Relaxed surfaces of Y3Te2 (P-3m1)

Miller indices refer to the conventional cell with roughly a = 4.2 Å, c = 10.1 Å. A slab's termination, or an adsorbate's site, needn't be the most stable one. Unless it was free, the lattice is the bulk crystal's, which may come from another functional.

A (11-25) slab (14 Te and 21 Y atoms, net moment 0.5 μB), relaxed in r2SCAN+rVV10:
35
Lattice="7.0831 0 0 3.5415 14.7228 0 0 0 24.5559" pbc="T T F"
Te 5.971 13.369 7.386
Te 8.318 7.809 7.704
Y 7.07 10.629 7.997
Y 1.234 1.315 8.092
Y 2.138 4.864 8.476
Te 9.555 11.927 8.911
Y 3.634 9.09 9.207
Te 4.717 6.157 9.285
Y 8.098 14.633 9.307
Y 5.831 3.29 9.832
Y 4.747 13.433 10.446
Y 7.024 7.693 10.55
Te 5.917 10.554 10.673
Y 2.41 2.06 11.134
Te 8.144 4.892 11.189
Te 2.379 8.966 11.893
Y 8.39 11.888 11.897
Y 3.542 6.204 12.278
Y 5.776 0.52 12.659
Te 4.704 3.441 12.662
Te 6.023 7.515 13.367
Y 4.673 10.347 13.422
Te 1.167 1.853 13.883
Y 7.142 4.714 14.006
Y 5.877 13.697 14.11
Y 8.335 9.117 14.724
Y 9.609 12.497 15.249
Y 3.449 3.317 15.349
Te 2.366 6.251 15.271
Te 4.611 0.481 15.644
Y 4.945 7.544 16.08
Y 5.849 11.092 16.464
Y 7.097 1.779 16.559
Te 5.848 4.599 16.852
Te 4.654 13.761 17.169

A (01-13) slab (10 Te and 15 Y atoms, net moment 0.1 μB), relaxed in r2SCAN+rVV10 with the first 9 atoms held:
25
Lattice="4.0894 0 0 -2.0447 15.0041 0 0 0 27.2123" pbc="T T F"
Y 0 13.065 11.791
Y 0 9.462 12.06
Te 2.045 7.206 12.651
Y 0 5.016 13.176
Te 2.045 2.826 13.7
Y 0 0.569 14.291
Y 2.045 11.97 14.561
Te 0 9.714 15.152
Y 2.045 7.523 15.676
Te 2.045 1.945 7.603
Te 0 12.672 8.332
Y 2.045 14.908 8.297
Y 2.045 10.872 9.681
Y 2.045 7.147 9.768
Te 0 4.829 9.976
Y 2.045 2.618 10.555
Te 0 0.389 11.205
Te 0 5.336 16.081
Y 2.045 3.086 16.755
Y 0 14.164 16.808
Te 2.045 12.159 18.043
Y 0 9.903 18.075
Y 0 1.384 18.828
Te 2.045 7.706 18.911
Y 0 5.231 18.978

A (01-13) slab (14 Te and 21 Y atoms, net moment 5.9 μB), relaxed in r2SCAN+rVV10:
35
Lattice="4.0894 0 0 -2.0447 15.0041 0 0 0 32.5351" pbc="T T F"
Te 2.045 1.826 7.978
Y 0 4.058 8.153
Te 0 12.54 8.676
Y 2.045 14.761 9.033
Y 2.045 10.603 9.986
Y 2.045 6.653 10.191
Te 0 4.454 11.026
Y 2.045 2.149 11.133
Y 0 12.786 11.888
Te 0 0.049 12.011
Y 0 9.297 12.541
Te 2.045 7.116 13.245
Y 0 4.999 13.977
Te 2.045 2.816 14.233
Y 0 0.694 14.998
Y 2.045 12.041 15.161
Te 0 9.739 15.578
Y 2.045 7.523 16.268
Te 0 5.308 16.957
Y 2.045 3.006 17.374
Y 0 14.352 17.537
Te 2.045 12.231 18.302
Y 0 10.048 18.558
Te 2.045 7.931 19.29
Y 0 5.75 19.994
Te 0 14.998 20.524
Y 0 2.261 20.647
Y 2.045 12.898 21.402
Te 0 10.593 21.51
Y 2.045 8.394 22.344
Y 2.045 4.444 22.549
Y 2.045 0.286 23.502
Te 0 2.507 23.859
Y 0 10.989 24.382
Te 2.045 13.22 24.557
